Relaxed crystal structures

CaEu2O3 (C2/c), relaxed in r2SCAN:
{"group": "C2/c", "cell": {"a": 6.105, "b": 10.561, "c": 6.077, "beta": 109.41}, "sites": [["Ca", "4e", 0, 0.5819, 0.25], ["Eu", "4e", 0, 0.25, 0.25], ["Eu", "4e", 0, 0.9168, 0.25], ["O", "4c", 0.25, 0.25, 0], ["O", "8f", 0.2383, 0.4202, 0.4994]]}

Eu2SiO4 (C2221), relaxed in r2SCAN:
{"group": "C222_1", "cell": {"a": 5.785, "b": 9.48, "c": 7.409}, "sites": [["Eu", "4a", 0.0246, 0, 0], ["Eu", "4b", 0, 0.683, 0.25], ["Si", "4b", 0, 0.3491, 0.25], ["O", "8c", 0.0561, 0.2506, 0.4244], ["O", "8c", 0.2241, 0.455, 0.2261]]}

Eu2SiO4 (C2/m), relaxed in r2SCAN:
{"group": "C2/m", "cell": {"a": 11.465, "b": 5.478, "c": 6.899, "beta": 116.46}, "sites": [["Eu", "4i", 0.5255, 0, 0.249], ["Eu", "4i", 0.8392, 0, 0.2405], ["Si", "4i", 0.1771, 0, 0.2232], ["O", "4i", 0.3375, 0, 0.3602], ["O", "4i", 0.0945, 0, 0.3648], ["O", "8j", 0.1405, 0.245, 0.0716]]}

Eu3(BO3)2 (R-3m), relaxed in r2SCAN:
{"group": "R-3m", "cell": {"a": 5.269, "c": 18.835}, "sites": [["Eu", "3a", 0, 0, 0], ["Eu", "6c", 0, 0, 0.2039], ["B", "6c", 0, 0, 0.4275], ["O", "18h", 0.1511, 0.8489, 0.5715]]}

Eu2SiO4 (Fddd), relaxed in r2SCAN:
{"group": "Fddd", "origin": 2, "cell": {"a": 6.392, "b": 12.896, "c": 10.1}, "sites": [["Eu", "16g", 0.125, 0.125, 0.4407], ["Si", "8a", 0.125, 0.125, 0.125], ["O", "32h", -0.0251, 0.0577, 0.2253]]}

Eu2SiO4 (P21/m), relaxed in r2SCAN:
{"group": "P2_1/m", "cell": {"a": 5.56, "b": 5.661, "c": 6.882, "beta": 109.44}, "sites": [["Eu", "2e", 0.8013, 0.25, 0.5729], ["Eu", "2e", 0.6866, 0.25, 0.0289], ["Si", "2e", 0.2617, 0.25, 0.2071], ["O", "2e", 0.1087, 0.25, 0.9581], ["O", "2e", 0.0666, 0.25, 0.3398], ["O", "4f", 0.4537, 0.0223, 0.2641]]}
